Relaxed structures: F-43m CdTe(100) on P4/nmm LaSF(001)

4 cells of CdTe(100) on 5 of LaSF(001), with [01-1] along [120]; the film is strained by −2.2% and −2.2% in the plane and +3.2% along its normal. The learned potential PET-MAD placed the film on the substrate, for up to three pairs of terminations. DFT then relaxed up to 6 Å on each side of the interface, with the rest of the substrate held and the rest of the film rigid, and the same atoms of each slab alone.

The interface (28 Cd, 30 F, 30 La, 30 S and 28 Te atoms), relaxed in r2SCAN+rVV10:
146
Lattice="4.0386 8.0772 0 -8.0772 4.0386 0 0 0 56" pbc="T T F"
S -6.056 4.04 6.917
S -2.017 4.04 6.917
S -6.056 8.078 6.917
S -2.017 8.078 6.917
S 2.022 8.078 6.917
La 0.004 2.014 7.812
La -4.034 6.053 7.812
La 0.004 6.053 7.812
La -4.034 10.092 7.812
La 0.004 10.092 7.812
F -2.017 2.016 9.428
F -4.033 4.034 9.43
F 0.006 4.034 9.43
F -6.055 6.054 9.428
F -2.017 6.054 9.428
F 2.022 6.054 9.428
F -4.033 8.072 9.43
F 0.006 8.072 9.43
F -2.017 10.093 9.428
F -4.033 12.111 9.43
La -6.056 4.037 11.034
La -2.017 4.037 11.034
La -6.056 8.076 11.034
La -2.017 8.076 11.034
La 2.022 8.076 11.034
S -4.039 2.019 11.857
S 0 2.019 11.857
S -4.039 6.058 11.857
S 0 6.058 11.857
S -4.039 10.097 11.857
S -6.058 4.039 13.963
S -2.019 4.039 13.963
S 2.019 4.039 13.963
S -2.019 8.077 13.963
S 2.019 8.077 13.963
La -4.039 2.019 14.785
La 0 2.019 14.785
La -4.039 6.058 14.785
La 0 6.058 14.785
La -4.039 10.097 14.785
F 0 0 16.376
F -2.019 2.019 16.376
F -4.039 4.039 16.376
F 0 4.039 16.376
F -6.058 6.058 16.376
F -2.019 6.058 16.376
F 2.019 6.058 16.376
F -4.039 8.077 16.376
F 0 8.077 16.376
F -2.019 10.096 16.376
La -6.058 4.039 17.968
La -2.019 4.039 17.968
La 2.019 4.039 17.968
La -2.019 8.077 17.968
La 2.019 8.077 17.968
S -4.039 2.019 18.79
S 0 2.019 18.79
S -4.039 6.058 18.79
S 0 6.058 18.79
S -4.039 10.097 18.79
S -6.058 4.039 20.895
S -2.019 4.039 20.895
S 2.019 4.039 20.895
S -2.019 8.077 20.895
S 2.019 8.077 20.895
La 0.007 2.042 21.722
La -4.021 6.055 21.719
La -0.01 6.056 21.724
La -4.035 10.08 21.718
La -0.013 10.095 21.713
F -0.001 0.011 23.237
F -2.064 2.029 23.271
F -4.033 4.056 23.322
F 0.003 4.078 23.28
F 2.022 6.046 23.289
F -5.998 6.071 23.309
F -0.019 8.044 23.328
F -2.012 10.075 23.278
F -2.033 6.06 23.392
F -4.019 8.026 23.369
La -6.089 4.027 24.844
La 2.043 8.097 24.796
La -2.033 3.994 24.943
La -6.029 8.07 24.92
La -2.01 8.099 25.015
S -0.023 2.046 25.591
S 0.072 6.006 25.742
S -0.041 10.075 25.743
S -4.017 10.171 25.668
S -4.063 5.996 25.912
Cd -4.481 4.615 28.207
Cd 0.567 6.063 28.363
Te -2.201 3.27 28.741
Te -7.106 4.895 28.776
Te -1.477 7.781 28.81
Te -5.148 8.882 28.777
Cd 0.289 9.444 30.352
Cd -1.953 5.482 30.534
Cd -6.249 6.97 30.515
Cd -3.96 10.904 30.474
Te 2.145 8.169 32.093
Te -0.016 4.228 32.19
Te -4.076 6.225 32.185
Te -1.824 10.183 32.161
Cd -0.933 2.148 33.836
Cd -4.972 4.167 33.836
Cd 1.086 6.186 33.836
Cd -2.953 8.205 33.836
Te -2.953 3.157 35.519
Te -6.991 5.176 35.519
Te -0.934 7.196 35.519
Te -4.972 9.215 35.519
Cd -1.943 5.176 37.203
Cd -5.982 7.196 37.203
Cd 0.076 9.215 37.203
Cd -3.962 11.234 37.203
Te 0.076 4.167 38.886
Te -3.963 6.186 38.886
Te 2.095 8.205 38.886
Te -1.943 10.225 38.886
Cd -0.933 2.148 40.57
Cd -4.972 4.167 40.57
Cd 1.086 6.186 40.57
Cd -2.953 8.205 40.57
Te -2.953 3.157 42.254
Te -6.991 5.176 42.254
Te -0.934 7.196 42.254
Te -4.972 9.215 42.254
Cd -1.943 5.176 43.937
Cd -5.982 7.196 43.937
Cd 0.076 9.215 43.937
Cd -3.962 11.234 43.937
Te 0.062 4.17 45.614
Te -3.953 6.178 45.613
Te 2.105 8.197 45.613
Te -1.957 10.228 45.614
Cd -0.938 2.145 47.31
Cd -4.972 4.163 47.31
Cd 1.086 6.183 47.31
Cd -2.958 8.203 47.31
Te -3.114 2.838 49.038
Te -6.827 5.507 49.029
Te -0.77 7.526 49.029
Te -5.134 8.896 49.038
Cd -1.945 5.184 49.087
Cd -3.964 11.242 49.087

The strained slab of F-43m CdTe(100) alone (28 Cd and 28 Te atoms), relaxed in r2SCAN+rVV10:
56
Lattice="4.0386 8.0772 0 -8.0772 4.0386 0 0 0 33.6" pbc="T T F"
Cd -4.968 4.158 6.582
Cd 1.089 6.176 6.585
Te -2.606 2.982 6.657
Te -7.327 5.339 6.66
Te -1.268 7.361 6.66
Te -4.626 9.038 6.659
Cd -1.937 5.171 8.38
Cd -5.975 7.188 8.379
Cd 0.087 9.208 8.379
Cd -3.953 11.225 8.38
Te 0.092 4.177 10.077
Te -3.964 6.162 10.077
Te 2.096 8.18 10.077
Te -1.924 10.233 10.077
Cd -0.923 2.139 11.751
Cd -4.962 4.158 11.751
Cd 1.096 6.178 11.751
Cd -2.942 8.197 11.751
Te -2.942 3.149 13.435
Te -6.981 5.168 13.435
Te -0.923 7.187 13.435
Te -4.962 9.207 13.435
Cd -1.933 5.168 15.118
Cd -5.971 7.187 15.118
Cd 0.087 9.207 15.118
Cd -3.952 11.226 15.118
Te 0.087 4.158 16.802
Te -3.952 6.178 16.802
Te 2.106 8.197 16.802
Te -1.933 10.216 16.802
Cd -0.923 2.139 18.486
Cd -4.962 4.158 18.486
Cd 1.096 6.178 18.486
Cd -2.942 8.197 18.486
Te -2.942 3.149 20.169
Te -6.981 5.168 20.169
Te -0.923 7.187 20.169
Te -4.962 9.207 20.169
Cd -1.933 5.168 21.853
Cd -5.971 7.187 21.853
Cd 0.087 9.207 21.853
Cd -3.952 11.226 21.853
Te 0.073 4.162 23.529
Te -3.942 6.17 23.528
Te 2.116 8.189 23.528
Te -1.946 10.219 23.529
Cd -0.928 2.137 25.226
Cd -4.962 4.155 25.226
Cd 1.096 6.174 25.226
Cd -2.947 8.195 25.226
Te -6.817 5.498 26.945
Te -0.759 7.518 26.945
Te -3.104 2.83 26.953
Cd -1.934 5.176 27.003
Te -5.123 8.887 26.953
Cd -3.953 11.234 27.003

The interface (28 Cd, 30 F, 30 La, 30 S and 28 Te atoms), relaxed in r2SCAN+rVV10:
146
Lattice="4.0386 8.0772 0 -8.0772 4.0386 0 0 0 60.48" pbc="T T F"
S -6.056 4.04 7.599
S -2.017 4.04 7.599
S -6.056 8.078 7.599
S -2.017 8.078 7.599
S 2.022 8.078 7.599
La 0.004 2.014 8.494
La -4.034 6.053 8.494
La 0.004 6.053 8.494
La -4.034 10.092 8.494
La 0.004 10.092 8.494
F -2.017 2.016 10.109
F -4.033 4.034 10.111
F 0.006 4.034 10.111
F -6.055 6.054 10.109
F -2.017 6.054 10.109
F 2.022 6.054 10.109
F -4.033 8.072 10.111
F 0.006 8.072 10.111
F -2.017 10.093 10.109
F -4.033 12.111 10.111
La -6.056 4.037 11.715
La -2.017 4.037 11.715
La -6.056 8.076 11.715
La -2.017 8.076 11.715
La 2.022 8.076 11.715
S -4.039 2.019 12.539
S 0 2.019 12.539
S -4.039 6.058 12.539
S 0 6.058 12.539
S -4.039 10.097 12.539
S -6.058 4.039 14.645
S -2.019 4.039 14.645
S 2.019 4.039 14.645
S -2.019 8.077 14.645
S 2.019 8.077 14.645
La -4.039 2.019 15.467
La 0 2.019 15.467
La -4.039 6.058 15.467
La 0 6.058 15.467
La -4.039 10.097 15.467
F 0 0 17.058
F -2.019 2.019 17.058
F -4.039 4.039 17.058
F 0 4.039 17.058
F -6.058 6.058 17.058
F -2.019 6.058 17.058
F 2.019 6.058 17.058
F -4.039 8.077 17.058
F 0 8.077 17.058
F -2.019 10.096 17.058
La -6.058 4.039 18.649
La -2.019 4.039 18.649
La 2.019 4.039 18.649
La -2.019 8.077 18.649
La 2.019 8.077 18.649
S -4.039 2.019 19.471
S 0 2.019 19.471
S -4.039 6.058 19.471
S 0 6.058 19.471
S -4.039 10.097 19.471
S -6.058 4.039 21.577
S -2.019 4.039 21.577
S 2.019 4.039 21.577
S -2.019 8.077 21.577
S 2.019 8.077 21.577
La 0.005 2.027 22.39
La -4.036 6.066 22.408
La 0.012 6.057 22.397
La -4.051 10.094 22.406
La -0.003 10.087 22.384
F -4.03 4.01 23.913
F -0.019 0.02 23.972
F -2.011 2.008 23.991
F 0.02 4.051 24.003
F -6.069 6.086 23.981
F -1.98 6.073 23.974
F 2.01 6.059 24.025
F -4.042 8.09 24.023
F -0.003 8.072 24.007
F -2.039 10.077 23.965
La -6.058 4.046 25.493
La -2.002 4.029 25.516
La -2.009 8.078 25.583
La 2.007 8.097 25.602
La -6.054 8.081 25.673
S -3.996 5.932 26.336
S -4.093 2.065 26.423
S 0.017 2.038 26.503
S -0.014 6.072 26.547
S -4.02 10.183 26.459
Te -4.532 7.92 28.903
Te 1.768 8.662 29.166
Cd 3.004 6.28 29.962
Cd -5.06 6.172 30.89
Cd -1.738 2.592 30.999
Cd 0.06 7.886 31.223
Te 0.592 2.175 32.442
Te -3.557 4.26 32.361
Te -2.255 8.659 32.385
Te 2.049 6.429 32.64
Cd -2.632 6.444 34.083
Cd -0.753 10.319 34.093
Cd 1.273 4.255 34.194
Cd 3.362 8.369 34.159
Te -0.696 5.358 35.815
Te -4.735 7.377 35.815
Te 1.323 9.397 35.815
Te -2.715 11.416 35.815
Cd -1.706 3.339 37.499
Cd -5.744 5.358 37.499
Cd 0.314 7.377 37.499
Cd -3.725 9.397 37.499
Te 0.314 2.329 39.182
Te -3.725 4.348 39.182
Te 2.333 6.368 39.182
Te -1.706 8.387 39.182
Cd 1.323 4.348 40.866
Cd -2.715 6.368 40.866
Cd 3.342 8.387 40.866
Cd -0.696 10.406 40.866
Te -0.696 5.358 42.55
Te -4.735 7.377 42.55
Te 1.323 9.397 42.55
Te -2.715 11.416 42.55
Cd -1.706 3.339 44.233
Cd -5.744 5.358 44.233
Cd 0.314 7.377 44.233
Cd -3.725 9.397 44.233
Te 0.314 2.329 45.917
Te -3.725 4.348 45.917
Te 2.333 6.368 45.917
Te -1.706 8.387 45.917
Cd 1.333 4.368 47.595
Cd -2.722 6.345 47.597
Cd 3.336 8.364 47.597
Cd -0.687 10.426 47.595
Te -0.69 5.367 49.295
Te -4.73 7.387 49.289
Te 1.328 9.407 49.289
Te -2.709 11.425 49.295
Cd -1.19 3.095 50.881
Cd -6.246 5.629 50.876
Cd -0.188 7.648 50.876
Cd -3.21 9.153 50.881
Te 0.296 2.284 52.96
Te -1.723 8.342 52.96

The strained slab of F-43m CdTe(100) alone (28 Cd and 28 Te atoms), relaxed in r2SCAN+rVV10:
56
Lattice="4.0386 8.0772 0 -8.0772 4.0386 0 0 0 38.4" pbc="T T F"
Te -4.728 7.847 7.093
Te 1.63 8.686 7.473
Cd 2.807 6.18 8.231
Cd -4.979 6.286 9.258
Cd -1.769 2.509 9.391
Cd 0.09 7.937 9.673
Te -3.534 4.307 10.713
Te 0.616 2.217 10.786
Te -2.256 8.695 10.766
Te 2.118 6.449 10.975
Cd -0.741 10.384 12.45
Cd -0.648 0.348 12.516
Cd 1.279 4.295 12.547
Cd -2.621 6.475 12.453
Te -2.701 1.36 14.175
Te -6.74 3.379 14.175
Te -0.682 5.398 14.175
Te -4.721 7.417 14.175
Cd -1.692 3.379 15.859
Cd -5.73 5.398 15.859
Cd 0.328 7.417 15.859
Cd -3.711 9.437 15.859
Te 0.328 2.369 17.543
Te -3.711 4.388 17.543
Te 2.347 6.408 17.543
Te -1.692 8.427 17.543
Cd -0.682 0.35 19.227
Cd -4.721 2.369 19.227
Cd 1.337 4.388 19.227
Cd -2.701 6.408 19.227
Te -2.701 1.36 20.91
Te -6.74 3.379 20.91
Te -0.682 5.398 20.91
Te -4.721 7.417 20.91
Cd -1.692 3.379 22.594
Cd -5.73 5.398 22.594
Cd 0.328 7.417 22.594
Cd -3.711 9.437 22.594
Te 0.328 2.369 24.277
Te -3.711 4.388 24.277
Te 2.347 6.408 24.277
Te -1.692 8.427 24.277
Cd -4.712 2.389 25.956
Cd 1.346 4.408 25.956
Cd -2.708 6.385 25.957
Cd 3.35 8.405 25.957
Te -2.697 1.369 27.65
Te -4.716 7.427 27.65
Te -6.734 3.387 27.655
Te -0.676 5.407 27.655
Cd -1.176 3.135 29.242
Cd -6.232 5.669 29.236
Cd -0.174 7.688 29.236
Cd -3.196 9.193 29.242
Te 0.31 2.324 31.321
Te -1.709 8.382 31.321
